Relaxed structures: C2/m NbSb2(001) on P63/mmc MnBi(10-10)

4 cells of NbSb2(001) on 3 of MnBi(10-10), with [010] along [1-21-3]; the film is strained by +2.0% and +0.6% in the plane and −0.8% along its normal. The learned potential PET-MAD placed the film on the substrate, for up to three pairs of terminations. DFT then relaxed up to 6 Å on each side of the interface, with the rest of the substrate held and the rest of the film rigid, and the same atoms of each slab alone.

The interface (24 Bi, 24 Mn, 16 Nb and 32 Sb atoms), relaxed in r2SCAN+rVV10:
96
Lattice="4.28 5.9977 0 -8.56 5.9977 0 0 0 43.2" pbc="T T F"
Bi 0 1.499 7.335
Bi -4.28 7.497 7.335
Bi 0 7.497 7.335
Mn -2.14 2.999 8.57
Mn 2.14 2.999 8.57
Mn -6.42 5.998 8.57
Mn -2.14 5.998 8.57
Mn 2.14 5.998 8.57
Mn -2.14 8.997 8.57
Bi -4.28 4.498 9.806
Bi 0 4.498 9.806
Bi -4.28 10.496 9.806
Bi -2.14 1.499 11.041
Bi -6.42 7.497 11.041
Bi -2.14 7.497 11.041
Mn 0 0 12.277
Mn -4.28 2.999 12.277
Mn 0 2.999 12.277
Mn -4.28 5.998 12.277
Mn 0 5.998 12.277
Mn -4.28 8.997 12.277
Bi -6.42 4.498 13.512
Bi -2.14 4.498 13.512
Bi 2.14 4.498 13.512
Bi 0 1.499 14.748
Bi -4.28 7.497 14.748
Bi 0 7.497 14.748
Mn -2.126 3.013 15.931
Mn -6.445 6.01 16.047
Mn -2.113 6.035 16.029
Mn 2.16 5.99 15.966
Mn -6.399 8.989 15.985
Mn -2.163 9.01 16.008
Bi -4.249 4.498 17.166
Bi 0.025 4.471 17.216
Bi -4.317 10.469 17.339
Bi -2.125 1.555 18.349
Bi -6.434 7.553 18.515
Bi -2.025 7.597 18.522
Mn -4.064 5.983 19.514
Mn 0.093 5.921 19.613
Mn 0.008 2.997 19.8
Mn -4.123 3.114 19.776
Mn 3.983 6.009 19.829
Mn -4.323 8.939 19.967
Bi -6.419 4.949 20.778
Bi -1.906 4.644 21.223
Bi 2.007 4.312 21.633
Sb 1.015 7.353 21.666
Sb -4.111 6.812 22.042
Sb -0.152 1.433 22.162
Sb -1.284 8.848 22.49
Nb -0.015 3.578 23.946
Nb 2.152 6.534 24.03
Nb -5.403 5.118 24.088
Nb -3.233 8.079 24.242
Sb -2.896 3.365 24.61
Sb -0.77 6.319 24.632
Sb -6.174 7.883 24.627
Sb -3.978 10.847 24.593
Sb -0.52 1.698 26.177
Sb 1.608 4.663 26.185
Sb -3.734 6.148 26.259
Sb -1.571 9.203 26.304
Nb -1.263 4.44 26.781
Nb -6.634 5.949 26.773
Nb 0.873 7.459 26.759
Nb -4.486 8.972 26.793
Sb -3.091 3.473 28.766
Sb -0.95 6.471 28.766
Sb -6.301 7.971 28.766
Sb -4.16 10.97 28.766
Sb -0.004 3.598 29.265
Sb -5.354 5.097 29.265
Sb 2.136 6.597 29.265
Sb -3.214 8.096 29.265
Nb -1.825 2.619 31.239
Nb 0.315 5.618 31.239
Nb -5.035 7.117 31.239
Nb -2.895 10.116 31.239
Sb 0.604 0.926 31.767
Sb 2.744 3.924 31.767
Sb -2.606 5.424 31.767
Sb -0.466 8.423 31.767
Sb -0.237 3.749 33.48
Sb -5.587 5.248 33.48
Sb 1.903 6.748 33.48
Sb -3.447 8.247 33.48
Nb -3.162 3.56 33.916
Nb -1.022 6.559 33.916
Nb -6.372 8.058 33.916
Nb -4.232 11.057 33.916
Sb 0.417 1.056 35.804
Sb 2.557 4.055 35.804
Sb -2.793 5.555 35.804
Sb -0.653 8.554 35.804

The strained slab of C2/m NbSb2(001) alone (16 Nb and 32 Sb atoms), relaxed in r2SCAN+rVV10:
48
Lattice="4.28 5.9977 0 -8.56 5.9977 0 0 0 26.88" pbc="T T F"
Sb -1.465 2.436 6.653
Sb 1.986 4.498 6.687
Sb -3.404 5.93 6.691
Sb -2.569 9.856 6.653
Nb 0.12 3.671 8.537
Nb -5.306 5.197 8.538
Nb 2.068 6.536 8.535
Nb -3.231 7.973 8.541
Sb -2.962 3.459 9.03
Sb -0.774 6.394 9.047
Sb -6.113 7.91 9.047
Sb -4.05 10.93 9.019
Sb -0.493 1.702 10.641
Sb -1.564 9.197 10.641
Sb 1.648 4.71 10.756
Sb -3.712 6.195 10.759
Nb -1.243 4.489 11.181
Nb -6.593 5.981 11.189
Nb 0.895 7.48 11.191
Nb -4.462 8.98 11.181
Sb -3.07 3.503 13.185
Sb -0.93 6.502 13.185
Sb -6.28 8.002 13.185
Sb -4.14 11 13.185
Sb 0.016 3.628 13.684
Sb -5.334 5.128 13.684
Sb 2.156 6.627 13.684
Sb -3.194 8.127 13.684
Nb -1.805 2.649 15.658
Nb 0.335 5.648 15.658
Nb -5.015 7.148 15.658
Nb -2.875 10.146 15.658
Sb 0.624 0.956 16.186
Sb 2.764 3.955 16.186
Sb -2.586 5.454 16.186
Sb -0.446 8.453 16.186
Sb -0.216 3.779 17.899
Sb -5.566 5.279 17.899
Sb 1.924 6.778 17.899
Sb -3.426 8.278 17.899
Nb -3.141 3.591 18.335
Nb -1.001 6.589 18.335
Nb -6.351 8.089 18.335
Nb -4.211 11.088 18.335
Sb 0.437 1.087 20.223
Sb 2.577 4.086 20.223
Sb -2.773 5.585 20.223
Sb -0.633 8.584 20.223

The strained slab of C2/m NbSb2(001) alone (16 Nb and 32 Sb atoms), relaxed in r2SCAN+rVV10:
48
Lattice="4.28 5.9977 0 -8.56 5.9977 0 0 0 25.6" pbc="T T F"
Sb -2.693 3.699 6.623
Sb -0.553 6.698 6.623
Sb -5.903 8.198 6.623
Sb -3.763 11.197 6.623
Nb 0.144 3.95 6.692
Nb -5.206 5.449 6.692
Nb 2.284 6.949 6.692
Nb -3.066 8.448 6.692
Sb -0.18 1.923 8.593
Sb 1.96 4.922 8.593
Sb -3.39 6.421 8.593
Sb -1.25 9.42 8.593
Nb -0.951 4.722 9.01
Nb -6.301 6.222 9.01
Nb 1.189 7.721 9.01
Nb -4.161 9.221 9.01
Sb -2.784 3.744 11.061
Sb -0.644 6.743 11.061
Sb -5.994 8.242 11.061
Sb -3.854 11.241 11.061
Sb 0.302 3.869 11.559
Sb -5.048 5.369 11.559
Sb 2.442 6.868 11.559
Sb -2.908 8.368 11.559
Nb -1.518 2.892 13.534
Nb 0.622 5.891 13.534
Nb -4.728 7.391 13.534
Nb -2.588 10.39 13.534
Sb -2.289 5.669 14.109
Sb -7.639 7.168 14.109
Sb -0.149 8.667 14.109
Sb -5.499 10.167 14.109
Sb 0.083 4.012 15.727
Sb -5.267 5.511 15.727
Sb 2.223 7.011 15.727
Sb -3.127 8.51 15.727
Nb -2.828 3.801 16.273
Nb -0.688 6.8 16.273
Nb -6.038 8.3 16.273
Nb -3.898 11.298 16.273
Sb 0.639 1.384 18.253
Sb 2.779 4.383 18.253
Sb -2.571 5.883 18.253
Sb -0.431 8.881 18.253
Sb -1.843 3.117 18.923
Sb 0.297 6.116 18.923
Sb -5.053 7.615 18.923
Sb -2.913 10.614 18.923

The interface (24 Bi, 24 Mn, 16 Nb and 32 Sb atoms), relaxed in r2SCAN+rVV10:
96
Lattice="4.28 5.9977 0 -8.56 5.9977 0 0 0 40.96" pbc="T T F"
Bi 0 1.499 6.569
Bi -4.28 7.497 6.569
Bi 0 7.497 6.569
Mn -2.14 2.999 7.805
Mn 2.14 2.999 7.805
Mn -6.42 5.998 7.805
Mn -2.14 5.998 7.805
Mn 2.14 5.998 7.805
Mn -2.14 8.997 7.805
Bi -4.28 4.498 9.04
Bi 0 4.498 9.04
Bi -4.28 10.496 9.04
Bi -2.14 1.499 10.276
Bi -6.42 7.497 10.276
Bi -2.14 7.497 10.276
Mn 0 0 11.511
Mn -4.28 2.999 11.511
Mn 0 2.999 11.511
Mn -4.28 5.998 11.511
Mn 0 5.998 11.511
Mn -4.28 8.997 11.511
Bi -6.42 4.498 12.747
Bi -2.14 4.498 12.747
Bi 2.14 4.498 12.747
Bi 0 1.499 13.982
Bi -4.28 7.497 13.982
Bi 0 7.497 13.982
Mn -2.156 2.993 15.207
Mn -6.421 6.006 15.24
Mn -2.144 6.017 15.226
Mn 2.154 5.993 15.207
Mn -6.404 8.984 15.224
Mn -2.128 9.009 15.222
Bi -4.267 4.515 16.435
Bi 0.001 4.492 16.373
Bi -4.275 10.466 16.473
Bi -2.104 7.522 17.727
Bi 2.107 7.468 17.686
Bi -6.419 7.513 17.754
Mn -0.057 3.032 18.803
Mn -4.229 6.05 18.941
Mn -0.008 5.968 18.868
Mn 4.23 5.964 18.888
Mn -4.215 3.006 18.972
Mn -4.25 8.904 19.064
Bi -6.39 4.515 19.92
Bi 2.092 4.393 20.081
Bi -2.113 4.577 20.105
Sb -0.311 1.64 21.032
Sb -3.433 7.665 21.986
Sb -5.071 5.325 22.446
Sb 1.908 6.364 22.495
Sb -0.277 8.147 22.604
Sb -5.531 9.386 22.96
Sb -1.707 4.648 23.145
Sb -7.503 6.52 23.16
Nb -4.062 4.05 24.747
Nb -1.97 7.053 24.662
Nb 3.371 5.509 24.819
Nb 1.293 2.588 24.959
Sb -1.628 2.319 25.369
Sb 0.481 5.35 25.417
Sb -4.825 6.854 25.428
Sb -2.7 9.823 25.354
Sb -2.46 5.169 26.94
Sb -0.341 8.161 26.91
Sb -7.817 6.638 27.026
Sb -5.639 9.667 27.044
Nb 0.002 3.439 27.558
Nb -5.348 4.939 27.558
Nb 2.142 6.438 27.558
Nb -3.208 7.937 27.558
Sb -1.825 2.461 29.533
Sb 0.315 5.46 29.533
Sb -5.035 6.959 29.533
Sb -2.895 9.958 29.533
Sb 1.261 2.586 30.032
Sb -4.089 4.085 30.032
Sb 3.401 5.585 30.032
Sb -1.949 7.084 30.032
Nb -0.552 1.602 32.054
Nb 1.588 4.601 32.054
Nb -3.762 6.1 32.054
Nb -1.622 9.099 32.054
Sb -1.354 4.423 32.488
Sb -6.704 5.922 32.488
Sb 0.786 7.422 32.488
Sb -4.564 8.921 32.488
Nb -1.737 2.434 34.413
Sb 1.121 2.668 34.373
Sb -4.229 4.168 34.373
Nb 0.403 5.433 34.413
Sb 3.261 5.667 34.373
Nb -4.947 6.932 34.413
Sb -2.089 7.167 34.373
Nb -2.807 9.931 34.413

The strained slab of C2/m NbSb2(001) alone (16 Nb and 32 Sb atoms), relaxed in r2SCAN+rVV10:
48
Lattice="4.28 5.9977 0 -8.56 5.9977 0 0 0 25.6" pbc="T T F"
Sb 0.361 3.19 6.691
Sb -4.989 4.689 6.691
Sb 2.501 6.189 6.691
Sb -2.849 7.688 6.691
Sb -2.174 4.947 7.43
Sb -7.524 6.447 7.43
Sb -0.034 7.946 7.43
Sb -5.384 9.445 7.43
Nb 1.262 2.55 9.349
Nb -4.088 4.049 9.349
Nb 3.402 5.548 9.349
Nb -1.948 7.048 9.349
Sb -1.636 2.338 9.885
Sb 0.504 5.337 9.885
Sb -4.846 6.837 9.885
Sb -2.706 9.835 9.885
Sb -2.459 5.155 11.524
Sb -7.809 6.655 11.524
Sb -0.319 8.154 11.524
Sb -5.669 9.653 11.524
Nb 0 3.439 12.065
Nb -5.35 4.938 12.065
Nb 2.14 6.438 12.065
Nb -3.21 7.937 12.065
Sb -1.827 2.461 14.041
Sb 0.313 5.459 14.041
Sb -5.037 6.959 14.041
Sb -2.897 9.958 14.041
Sb 1.259 2.586 14.54
Sb -4.091 4.085 14.54
Sb 3.399 5.585 14.54
Sb -1.951 7.084 14.54
Nb -0.554 1.602 16.561
Nb 1.586 4.601 16.561
Nb -3.764 6.1 16.561
Nb -1.624 9.099 16.561
Sb -1.355 4.423 16.995
Sb -6.705 5.922 16.995
Sb 0.785 7.422 16.995
Sb -4.565 8.921 16.995
Nb -1.738 2.434 18.92
Sb 1.119 2.668 18.88
Sb -4.231 4.168 18.88
Nb 0.402 5.433 18.92
Sb 3.259 5.667 18.88
Nb -4.948 6.932 18.92
Sb -2.091 7.166 18.88
Nb -2.808 9.931 18.92
